Relaxed surfaces of Y12Co4PbFe (Immm)

Miller indices refer to the conventional cell with roughly a = 9.5 Å, b = 9.6 Å, c = 10.0 Å. A slab's termination, or an adsorbate's site, needn't be the most stable one. Unless it was free, the lattice is the bulk crystal's, which may come from another functional.

A (100) slab (16 Co, 4 Fe, 4 Pb and 48 Y atoms), relaxed in r2SCAN:
72
Lattice="9.6412 0 0 0 9.9243 0 0 0 33.4753" pbc="T T F"
Y 4.821 3.147 7.855
Y 4.821 6.777 7.855
Y 2.916 0 7.994
Y 6.725 0 7.994
Pb 0 0 9.549
Co 4.821 1.136 9.511
Y 1.832 3.046 9.548
Y 7.809 3.046 9.548
Y 1.832 6.878 9.548
Y 7.809 6.878 9.548
Co 4.821 8.788 9.511
Co 3.723 4.962 9.7
Co 5.918 4.962 9.7
Fe 0 4.962 10.572
Y 4.821 3.062 11.479
Y 4.821 6.862 11.479
Y 2.993 0 11.587
Y 6.648 0 11.587
Y 0 1.948 12.434
Y 0 7.977 12.434
Y 1.915 4.962 12.513
Y 7.726 4.962 12.513
Fe 4.821 0 14.249
Co 1.105 0 14.272
Co 8.536 0 14.272
Y 2.889 2.074 14.377
Y 6.752 2.074 14.377
Co 0 3.881 14.388
Pb 4.821 4.962 14.406
Co 0 6.043 14.388
Y 2.889 7.85 14.377
Y 6.752 7.85 14.377
Y 0 1.837 16.21
Y 0 8.087 16.21
Y 1.759 4.962 16.361
Y 7.882 4.962 16.361
Y 3.062 0 17.115
Y 6.579 0 17.115
Y 4.821 3.125 17.267
Y 4.821 6.799 17.267
Pb 0 0 19.07
Co 4.821 1.081 19.089
Y 1.932 2.888 19.1
Y 7.71 2.888 19.1
Y 1.932 7.037 19.1
Y 7.71 7.037 19.1
Co 4.821 8.843 19.089
Fe 0 4.962 19.226
Co 3.716 4.962 19.204
Co 5.926 4.962 19.204
Y 2.905 0 20.964
Y 6.736 0 20.964
Y 4.821 3.015 21.042
Y 4.821 6.91 21.042
Y 1.827 4.962 21.889
Y 7.814 4.962 21.889
Y 0 1.9 21.997
Y 0 8.024 21.997
Fe 4.821 0 22.905
Co 1.097 0 23.776
Co 8.544 0 23.776
Y 2.989 1.915 23.928
Y 6.653 1.915 23.928
Pb 4.821 4.962 23.926
Y 2.989 8.009 23.928
Y 6.653 8.009 23.928
Co 0 3.826 23.965
Co 0 6.098 23.965
Y 1.905 4.962 25.482
Y 7.736 4.962 25.482
Y 0 1.815 25.621
Y 0 8.109 25.621

A (110) slab (16 Co, 4 Fe, 4 Pb and 48 Y atoms), relaxed in r2SCAN:
72
Lattice="9.9243 0 0 0 13.5094 0 0 0 28.807" pbc="T T F"
Pb 0 2.996 7.963
Fe 4.962 4.013 8.202
Y 4.962 6.843 8.489
Y 0 13.351 8.494
Y 2.949 1.88 8.914
Y 6.975 1.88 8.914
Y 1.907 8.693 9.096
Y 8.017 8.693 9.096
Y 1.825 5.229 9.545
Y 8.099 5.229 9.545
Y 3.152 12.023 9.728
Y 6.772 12.023 9.728
Co 4.962 0.659 10.375
Co 0 7.444 10.375
Y 4.962 3.987 10.927
Co 3.852 6.703 10.929
Co 6.072 6.703 10.929
Co 1.104 13.36 10.983
Co 8.821 13.36 10.983
Y 0 10.779 11.057
Y 0 2.546 11.187
Y 4.962 9.329 11.218
Co 0 5.717 11.756
Co 4.962 12.455 11.793
Y 3.124 1.192 12.317
Y 6.801 1.192 12.317
Y 1.831 7.942 12.383
Y 8.094 7.942 12.383
Y 2.099 4.577 13.03
Y 7.825 4.577 13.03
Y 2.858 11.329 13.104
Y 7.066 11.329 13.104
Y 4.962 6.796 13.648
Y 0 0.025 13.665
Fe 0 3.199 14.393
Pb 4.962 3.199 14.369
Pb 0 9.934 14.44
Fe 4.962 9.935 14.415
Y 4.962 13.107 15.143
Y 0 6.337 15.16
Y 2.104 1.803 15.704
Y 7.821 1.803 15.704
Y 2.863 8.556 15.779
Y 7.061 8.556 15.779
Y 3.131 5.191 16.425
Y 6.793 5.191 16.425
Y 1.838 11.94 16.492
Y 8.086 11.94 16.492
Co 0 0.679 17.018
Co 4.962 7.416 17.053
Y 0 3.803 17.591
Y 4.962 10.586 17.621
Y 4.962 2.353 17.75
Co 3.858 13.282 17.827
Co 6.066 13.282 17.827
Co 1.11 6.429 17.88
Co 8.814 6.429 17.88
Y 0 9.145 17.881
Co 4.962 5.69 18.433
Co 0 12.473 18.433
Y 1.809 1.11 19.08
Y 8.115 1.11 19.08
Y 3.137 7.903 19.264
Y 6.787 7.903 19.264
Y 3.055 4.44 19.711
Y 6.869 4.44 19.711
Y 2.014 11.253 19.894
Y 7.911 11.253 19.894
Y 0 6.289 20.32
Y 4.962 13.291 20.313
Fe 0 9.119 20.607
Pb 4.962 10.137 20.846

A (011) slab (16 Co, 4 Fe, 4 Pb and 48 Y atoms), relaxed in r2SCAN:
72
Lattice="9.4631 0 0 0 13.8364 0 0 0 29.1306" pbc="T T F"
Pb 4.732 13.614 7.934
Y 0 3.422 8.096
Y 4.732 10.437 8.05
Y 2.997 5.448 8.943
Y 6.466 5.448 8.943
Y 1.81 12.457 8.868
Y 7.653 12.457 8.868
Co 0 1.174 9.242
Co 4.732 8.04 9.182
Y 2.817 1.858 9.748
Y 6.646 1.858 9.748
Y 2.024 8.834 9.796
Y 7.439 8.834 9.796
Co 4.732 4.112 10.405
Co 0 10.978 10.362
Fe 4.732 9.69 10.827
Fe 0 2.822 10.877
Y 0 5.834 10.904
Y 4.732 12.674 11.008
Y 0 13.798 11.423
Y 4.732 6.887 11.463
Co 0 9.23 11.718
Co 4.732 2.398 11.824
Y 2.675 4.199 12.372
Y 6.788 4.199 12.372
Y 1.976 11.122 12.389
Y 7.487 11.122 12.389
Y 2.939 0.755 13.236
Y 6.524 0.755 13.236
Y 1.804 7.678 13.238
Y 7.659 7.678 13.238
Co 0 5.505 13.678
Co 4.732 12.507 13.832
Y 4.732 9.734 13.887
Y 0 2.74 13.961
Pb 0 13.211 14.549
Pb 4.732 6.346 14.583
Y 4.732 2.981 15.17
Y 0 9.823 15.245
Co 0 7.05 15.3
Co 4.732 0.216 15.454
Y 1.793 4.966 15.896
Y 7.67 4.966 15.896
Y 2.928 11.879 15.894
Y 6.536 11.879 15.894
Y 2.756 8.436 16.743
Y 6.708 8.436 16.743
Y 2.056 1.522 16.76
Y 7.407 1.522 16.76
Co 0 3.323 17.308
Co 4.732 10.328 17.414
Y 4.732 5.759 17.709
Y 0 12.67 17.669
Y 0 6.882 18.124
Y 4.732 13.723 18.228
Fe 4.732 2.899 18.255
Fe 0 9.868 18.306
Co 0 1.609 18.727
Co 4.732 8.58 18.771
Y 2.707 10.723 19.336
Y 6.756 10.723 19.336
Y 1.915 3.863 19.384
Y 7.548 3.863 19.384
Co 4.732 4.547 19.89
Co 0 11.517 19.95
Y 1.735 0.273 20.189
Y 7.728 0.273 20.189
Y 2.921 7.1 20.264
Y 6.542 7.1 20.264
Y 4.732 2.299 21.035
Y 0 9.12 21.082
Pb 0 5.943 21.198

A (001) slab (16 Co, 4 Fe, 4 Pb and 48 Y atoms), relaxed in r2SCAN:
72
Lattice="9.4631 0 0 0 9.6412 0 0 0 34.3906" pbc="T T F"
Y 0 3.109 7.665
Y 0 6.532 7.665
Y 1.782 0 8.185
Y 7.681 0 8.185
Co 4.732 4.821 8.663
Co 0 1.459 9.574
Co 0 8.182 9.574
Pb 4.732 0 9.71
Y 2.771 3.047 9.758
Y 6.692 3.047 9.758
Fe 0 4.821 9.772
Y 2.771 6.594 9.758
Y 6.692 6.594 9.758
Co 4.732 4.821 10.818
Y 1.791 0 11.551
Y 7.672 0 11.551
Y 0 2.909 11.839
Y 0 6.732 11.839
Y 4.732 1.919 12.609
Y 4.732 7.723 12.609
Y 2.845 4.821 12.898
Y 6.618 4.821 12.898
Co 0 0 13.629
Fe 4.732 0 14.728
Y 1.986 1.771 14.707
Y 7.477 1.771 14.707
Co 4.732 3.699 14.708
Pb 0 4.821 14.714
Co 4.732 5.942 14.708
Y 1.986 7.871 14.707
Y 7.477 7.871 14.707
Co 0 0 15.787
Y 2.879 4.821 16.578
Y 6.584 4.821 16.578
Y 4.732 1.931 16.825
Y 4.732 7.71 16.825
Y 0 2.889 17.566
Y 0 6.752 17.566
Y 1.852 0 17.814
Y 7.611 0 17.814
Co 4.732 4.821 18.604
Pb 4.732 0 19.677
Co 0 1.121 19.684
Y 2.746 3.05 19.685
Y 6.717 3.05 19.685
Fe 0 4.821 19.661
Y 2.746 6.591 19.685
Y 6.717 6.591 19.685
Co 0 8.52 19.684
Co 4.732 4.821 20.762
Y 1.887 0 21.494
Y 7.576 0 21.494
Y 0 2.902 21.782
Y 0 6.739 21.782
Y 4.732 1.912 22.552
Y 4.732 7.73 22.552
Y 2.941 4.821 22.84
Y 6.522 4.821 22.84
Co 0 0 23.573
Fe 4.732 0 24.619
Y 1.961 1.774 24.633
Y 7.503 1.774 24.633
Y 1.961 7.867 24.633
Y 7.503 7.867 24.633
Pb 0 4.821 24.681
Co 4.732 3.362 24.817
Co 4.732 6.279 24.817
Co 0 0 25.728
Y 2.95 4.821 26.206
Y 6.513 4.821 26.206
Y 4.732 1.711 26.726
Y 4.732 7.93 26.726
